Relaxed surfaces of Pd3Te4 (R-3m)

Miller indices refer to the conventional cell with roughly a = 4.0 Å, c = 34.5 Å. A slab's termination, or an adsorbate's site, needn't be the most stable one. Unless it was free, the lattice is the bulk crystal's, which may come from another functional.

A (0001) slab (3 Pd and 4 Te atoms), relaxed in RPBE with the first 3 atoms held:
7
Lattice="4.0251 0 0 -2.0125 3.4858 0 0 0 23.4195" pbc="T T F"
Te 2.013 1.162 9.927
Te 0 0 12.392
Pd 0 2.324 13.632
Te 0 0 7.088
Pd 0 2.324 8.5
Pd 2.013 1.162 15.095
Te 0 0 16.336

A (0001) slab with H added as an adsorbate (1 H, 9 Pd and 12 Te atoms), relaxed in RPBE with the first 9 atoms held:
22
Lattice="0 6.9717 0 -6.0376 3.4858 0 0 0 23.4195" pbc="T T F"
Te 0 0 5.838
Te -2.013 3.486 5.838
Te -4.025 6.972 5.838
Pd -4.025 2.324 7.25
Pd 0 2.324 7.25
Pd -2.013 5.81 7.25
Te -2.013 1.162 8.677
Te -4.025 4.648 8.677
Te 0 4.648 8.677
Te -1.942 3.517 11.381
Te -3.995 6.934 11.378
Te -0.104 0.086 11.524
Pd -3.988 2.327 12.574
Pd -2.076 5.765 12.802
Pd -6.007 5.926 12.803
H -4.713 2.748 14.102
Pd -2.039 1.204 14.156
Pd -4.114 4.531 14.318
Pd -5.96 8.309 14.318
Te -1.91 3.538 15.437
Te -3.997 6.897 15.435
Te -0.225 0.156 15.723

A (0001) slab with H added as an adsorbate (1 H, 9 Pd and 12 Te atoms), relaxed in RPBE with the first 12 atoms held:
22
Lattice="0 6.9717 0 -6.0376 3.4858 0 0 0 23.4195" pbc="T T F"
Te 0 0 5.833
Te -2.013 3.486 5.833
Te -4.025 6.972 5.833
Pd -2.013 1.162 7.075
Pd -4.025 4.648 7.075
Pd 0 4.648 7.075
Pd -4.025 2.324 8.537
Pd 0 2.324 8.537
Pd -2.013 5.81 8.537
Te 0 0 9.778
Te -2.013 3.486 9.778
Te -4.025 6.972 9.778
Te -4.291 4.494 12.376
Te -0.128 4.574 12.607
Te -2.14 8.059 12.607
Pd -2.216 5.692 13.85
Pd -0.069 2.244 13.988
Pd -4.129 9.275 13.988
Te -2.075 3.473 15.334
Te -4.067 6.924 15.334
Te -5.894 3.569 15.669
H -4.7 4.258 16.684

A (0001) slab with H added as an adsorbate (1 H, 9 Pd and 12 Te atoms), relaxed in RPBE with the first 12 atoms held:
22
Lattice="0 6.9717 0 -6.0376 3.4858 0 0 0 23.4195" pbc="T T F"
Te 0 0 5.833
Te -2.013 3.486 5.833
Te -4.025 6.972 5.833
Pd -2.013 1.162 7.075
Pd -4.025 4.648 7.075
Pd 0 4.648 7.075
Pd -4.025 2.324 8.537
Pd 0 2.324 8.537
Pd -2.013 5.81 8.537
Te 0 0 9.778
Te -2.013 3.486 9.778
Te -4.025 6.972 9.778
Te -3.867 4.557 12.358
Te -1.939 1.146 12.597
Te -5.987 8.078 12.597
Pd -3.994 2.333 13.945
Pd -5.888 5.723 13.923
Pd -2.005 5.778 13.945
H -0.951 2.873 15.226
Te -3.975 6.965 15.353
Te -6.007 10.418 15.353
Te -2.467 3.748 15.697

A (0001) slab (9 Pd and 12 Te atoms), relaxed in RPBE with the first 9 atoms held:
21
Lattice="0 6.9717 0 -6.0376 3.4858 0 0 0 23.4195" pbc="T T F"
Te 0 0 5.838
Te -2.013 3.486 5.838
Te -4.025 6.972 5.838
Pd -4.025 2.324 7.25
Pd 0 2.324 7.25
Pd -2.013 5.81 7.25
Te -2.013 1.162 8.677
Te -4.025 4.648 8.677
Te 0 4.648 8.677
Te -0.035 0.03 11.385
Te -2.047 3.516 11.382
Te -4.06 7.001 11.382
Pd -4.06 2.353 12.66
Pd -0.035 2.355 12.661
Pd -2.049 5.839 12.661
Pd -2.048 1.193 14.131
Pd -4.062 4.678 14.132
Pd -0.036 4.68 14.132
Te -0.037 0.031 15.374
Te -2.049 3.517 15.372
Te -4.061 7.003 15.371

A (0001) slab with O2H added as an adsorbate (1 H, 2 O, 9 Pd and 12 Te atoms), relaxed in RPBE with the first 9 atoms held:
24
Lattice="0 6.9717 0 -6.0376 3.4858 0 0 0 23.4195" pbc="T T F"
Te 0 0 5.838
Te -2.013 3.486 5.838
Te -4.025 6.972 5.838
Pd -4.025 2.324 7.25
Pd 0 2.324 7.25
Pd -2.013 5.81 7.25
Te -2.013 1.162 8.677
Te -4.025 4.648 8.677
Te 0 4.648 8.677
Te -6.033 3.496 11.368
Te -2.01 3.512 11.575
Te -4.021 6.993 11.576
Pd -4.085 2.384 12.781
Pd -6.036 5.744 12.76
Pd -1.942 5.874 12.784
Pd -2.132 1.262 14.301
Pd -3.901 4.747 14.291
Pd -6.032 7.992 14.276
Te -6.034 10.451 15.075
Te -2.013 3.515 15.649
Te -4.021 6.992 15.651
O -6.005 10.14 17.188
O -5.95 4.426 17.922
H -0.846 1.034 18.202

A (0001) slab with O2H added as an adsorbate (1 H, 2 O, 9 Pd and 12 Te atoms), relaxed in RPBE with the first 12 atoms held:
24
Lattice="0 6.9717 0 -6.0376 3.4858 0 0 0 23.4195" pbc="T T F"
Te 0 0 5.833
Te -2.013 3.486 5.833
Te -4.025 6.972 5.833
Pd -2.013 1.162 7.075
Pd -4.025 4.648 7.075
Pd 0 4.648 7.075
Pd -4.025 2.324 8.537
Pd 0 2.324 8.537
Pd -2.013 5.81 8.537
Te 0 0 9.778
Te -2.013 3.486 9.778
Te -4.025 6.972 9.778
Te -1.791 7.983 12.392
Te -3.921 4.562 12.59
Te -5.926 8.062 12.561
Pd -5.97 5.722 13.945
Pd -3.873 9.179 13.867
Pd -1.911 5.763 13.959
Te -1.961 3.415 15.328
Te -3.968 6.929 15.328
Te -0.011 6.966 15.478
O -1.395 7.393 17.07
O -0.694 0.94 18.243
H -0.912 1.892 18.185
